Relaxed surfaces of La3NbO7 (Cmcm)

Miller indices refer to the conventional cell with roughly a = 11.2 Å, b = 7.6 Å, c = 7.8 Å. A slab's termination, or an adsorbate's site, needn't be the most stable one. Unless it was free, the lattice is the bulk crystal's, which may come from another functional.

A (101) slab (24 La, 8 Nb and 56 O atoms), relaxed in r2SCAN with the first 34 atoms held:
88
Lattice="7.5599 0 0 0 13.6354 0 0 0 28.4228" pbc="T T F"
O 5.18 5.738 12.035
O 6.16 12.556 12.035
La 5.289 1.259 12.459
La 6.051 8.076 12.459
La 0 4.445 12.614
Nb 3.78 4.445 12.614
Nb 0 11.262 12.614
La 3.78 11.262 12.614
La 1.509 0.813 12.768
La 2.271 7.631 12.768
O 2.38 3.151 13.192
O 1.4 9.969 13.192
O 0.192 6.751 13.38
O 3.588 13.569 13.38
O 5.18 3.452 13.625
O 6.16 10.27 13.625
O 3.29 5.556 14.211
O 0.49 12.374 14.211
O 6.16 0.842 14.798
O 5.18 7.659 14.798
O 0.192 4.361 15.043
O 3.588 11.178 15.043
O 1.4 1.143 15.231
O 2.38 7.961 15.231
La 2.271 3.481 15.654
La 1.509 10.299 15.654
La 0 6.667 15.809
Nb 3.78 6.667 15.809
Nb 0 13.485 15.809
La 3.78 13.485 15.809
La 6.051 3.035 15.964
La 5.289 9.853 15.964
O 5.18 5.373 16.387
O 6.16 12.191 16.387
O 3.687 0.48 8.245
O 5.246 3.158 8.55
O 1.427 10.102 8.598
O 6.018 10.031 8.693
O 0.057 0 8.768
O 2.323 3.273 8.788
O 3.638 6.827 8.92
O 6.979 7.373 9.111
Nb 3.732 2.098 9.256
La 2.052 12.715 9.282
La 1.548 5.93 9.443
La 3.568 9.11 9.432
Nb 7.542 9.177 9.385
La 5.718 12.566 9.418
La 7.473 2.25 9.478
La 5.235 5.275 9.565
O 5.39 1.07 10.174
O 7.368 4.576 10.182
O 3.82 11.412 10.19
O 2.469 1.121 10.531
O 1.547 8.126 10.451
O 4.166 3.424 11.005
O 7.094 9.92 11.119
O 2.282 5.479 11.645
O 1.371 12.213 11.598
O 4.042 8.94 11.75
O 7.408 2.191 11.834
O 3.931 2.103 16.588
O 7.298 8.989 16.673
O 2.409 5.717 16.825
O 1.498 12.45 16.778
O 4.245 8.009 17.304
O 7.174 0.87 17.418
O 1.311 3.173 17.891
O 2.233 9.803 17.971
O 5.95 3.224 18.248
O 7.52 6.517 18.232
O 3.972 13.353 18.241
La 3.867 2.044 18.944
La 6.105 12.654 18.857
La 5.622 5.363 19.005
La 0.212 8.82 18.991
Nb 3.797 8.752 19.037
La 2.232 12 18.979
La 1.728 5.215 19.14
Nb 0.048 2.196 19.167
O 4.361 10.557 19.312
O 0.142 11.103 19.503
O 1.457 1.021 19.634
O 3.723 4.294 19.655
O 5.322 7.898 19.73
O 2.353 7.827 19.825
O 6.094 1.136 19.873
O 0.093 3.814 20.178

A (101) slab (24 La, 8 Nb and 56 O atoms), relaxed in r2SCAN with the first 36 atoms held:
88
Lattice="7.5599 0 0 0 13.6354 0 0 0 27.8366" pbc="T T F"
O 6.16 0.842 11.602
O 5.18 7.659 11.602
O 0.192 4.361 11.847
O 3.588 11.178 11.847
O 1.4 1.143 12.035
O 2.38 7.961 12.035
La 2.271 3.481 12.459
La 1.509 10.299 12.459
La 0 6.667 12.614
Nb 3.78 6.667 12.614
Nb 0 13.485 12.614
La 3.78 13.485 12.614
La 6.051 3.035 12.768
La 5.289 9.853 12.768
O 5.18 5.373 13.192
O 6.16 12.191 13.192
O 3.972 2.156 13.38
O 7.368 8.973 13.38
O 2.38 5.675 13.625
O 1.4 12.492 13.625
O 7.07 0.96 14.211
O 4.27 7.778 14.211
O 1.4 3.064 14.798
O 2.38 9.882 14.798
O 7.368 6.583 15.043
O 3.972 13.401 15.043
O 6.16 3.365 15.231
O 5.18 10.183 15.231
La 5.289 5.703 15.654
La 6.051 12.521 15.654
Nb 0 2.072 15.809
La 3.78 2.072 15.809
La 0 8.889 15.809
Nb 3.78 8.889 15.809
La 1.509 5.258 15.964
La 2.271 12.075 15.964
O 4.103 2.931 8.157
O 7.237 9.749 8.157
O 2.336 5.419 8.644
O 1.444 12.237 8.644
O 7.353 2.226 8.894
O 3.987 9.043 8.894
O 5.278 5.553 8.976
O 6.062 12.371 8.976
La 5.341 1.265 9.304
Nb 3.852 4.345 9.31
La 5.999 8.083 9.304
Nb 7.488 11.163 9.31
La 0.244 4.454 9.431
La 3.536 11.271 9.431
La 1.469 0.86 9.637
La 2.311 7.677 9.637
O 2.163 3.194 10.157
O 1.617 10.011 10.157
O 3.564 0.01 10.291
O 0.215 6.828 10.291
O 4.889 3.307 10.735
O 6.451 10.124 10.735
O 3.31 5.595 11.148
O 0.47 12.413 11.148
O 1.456 0.84 16.615
O 2.324 7.658 16.615
O 3.516 4.418 16.777
O 0.264 11.236 16.777
O 6.177 1.085 16.897
O 5.163 7.903 16.897
O 0.449 3.389 17.427
O 3.331 10.206 17.427
O 6.018 5.227 18.068
O 5.322 12.045 18.068
O 3.724 1.97 18.338
O 0.056 8.788 18.338
La 1.642 1.133 18.957
La 3.967 4.236 19.043
La 2.138 7.951 18.957
La 7.373 11.054 19.043
La 5.415 0.575 19.06
Nb 7.524 4.228 19.094
La 5.924 7.392 19.06
Nb 3.816 11.045 19.094
O 0.501 6.053 19.467
O 3.279 12.871 19.467
O 3.834 6.529 19.595
O 7.506 13.347 19.595
O 1.557 3.428 19.821
O 2.223 10.246 19.821
O 6.159 3.227 19.89
O 5.18 10.045 19.89

A (110) slab (12 La, 4 Nb and 28 O atoms), relaxed in r2SCAN with the first 17 atoms held:
44
Lattice="6.7541 0 0 0 7.7849 0 0 0 28.1702" pbc="T T F"
La 2.531 5.839 11.982
Nb 6.346 0 12.146
Nb 6.346 3.892 12.146
La 3.407 1.946 12.309
O 1.53 0.264 12.527
O 1.53 3.628 12.527
O 6.621 5.839 12.552
O 5.976 0.264 14.085
O 5.976 3.628 14.085
O 2.807 5.839 14.304
O 3.022 1.946 14.622
La 5.096 5.839 14.811
La 1.708 0 15.278
La 1.708 3.892 15.278
La 5.073 1.946 15.746
O 0.394 5.839 15.934
O 0.609 1.946 16.252
O 1.894 0.217 8.104
O 5.275 5.928 8.128
O 5.44 1.954 8.41
La 0.761 6.079 8.516
La 4.099 0.053 8.973
La 4.466 3.975 9.234
La 0.754 1.826 9.397
O 2.774 5.653 9.644
O 3.021 2.115 10.021
O 6.719 4.15 10.186
O 0.001 7.502 10.233
O 6.051 1.942 11.731
O 4.411 7.516 11.732
O 4.428 4.193 11.777
O 4.008 7.441 16.319
O 4.13 4.097 16.389
O 1.814 4.187 17.747
O 3.589 1.826 17.862
Nb 3.925 7.693 18.148
La 0.196 5.77 18.284
Nb 3.873 3.899 18.422
O 5.764 0.269 18.541
O 1.984 7.53 18.468
La 1.013 2.077 18.587
O 5.798 3.571 18.663
O 4.279 5.824 18.713
O 2.934 3.311 19.862

A (201) slab (18 La, 6 Nb and 42 O atoms), relaxed in r2SCAN with the first 33 atoms held:
66
Lattice="7.5599 0 0 -3.78 9.5883 0 0 0 30.5124" pbc="T T F"
La -1.509 9.479 12.293
O 5.18 1.919 12.353
O 2.38 6.705 12.365
O 4.27 4.526 12.513
O 2.38 2.348 12.661
O -2.38 7.134 12.673
La 2.271 9.162 12.733
La 0 6.106 13.649
Nb 3.78 6.106 13.649
O 0.192 8.536 13.603
O -0.192 3.676 13.695
O 1.4 0.277 14.637
La 5.289 3.051 14.565
O 2.38 5.079 14.625
O 3.29 7.687 14.785
O 6.16 0.706 14.945
O 5.18 5.508 14.934
La 1.509 2.734 15.005
O 3.588 2.109 15.875
La 0 9.267 15.921
Nb 3.78 9.267 15.921
O 0.192 6.837 15.967
La 2.271 6.211 16.837
O 6.16 3.437 16.909
O -2.38 8.24 16.898
O 0.49 1.259 17.058
O 1.4 3.866 17.217
O 2.38 8.668 17.206
La -1.509 5.894 17.278
O 3.972 5.269 18.148
O 3.588 0.409 18.24
Nb 0 2.839 18.194
La 3.78 2.839 18.194
O 1.2 9.441 7.886
O -1.847 9.572 8.405
La 3.405 9.296 9.03
Nb -0.15 9.226 9.087
O 3.635 7.123 9.381
O -0.573 7.38 9.49
O 5.271 3.544 10.183
La 1.56 6.328 10.159
O 3.369 1.133 10.399
O 2.345 3.93 10.465
La -2.266 5.896 10.486
O 1.44 8.749 10.49
O 0.233 0.534 11.23
Nb 3.805 2.88 11.231
O -0.168 5.317 11.401
La 0.135 2.988 11.485
O 1.081 6.721 18.962
La -2.186 9.255 19.111
O 6.064 1.905 19.226
O 1.491 2.106 19.39
O -1.646 6.91 19.354
La 1.622 9.097 19.454
O -0.207 4.234 19.575
O 3.611 8.353 20.277
La 3.911 6.117 20.434
O 3.797 3.583 20.566
Nb -0.042 6.415 20.568
O 0.024 8.207 21.019
La 5.93 3.184 21.337
La 1.666 3.314 21.411
O 1.517 5.644 21.443
O -1.511 5.534 21.577
O 0.036 2.33 22.432
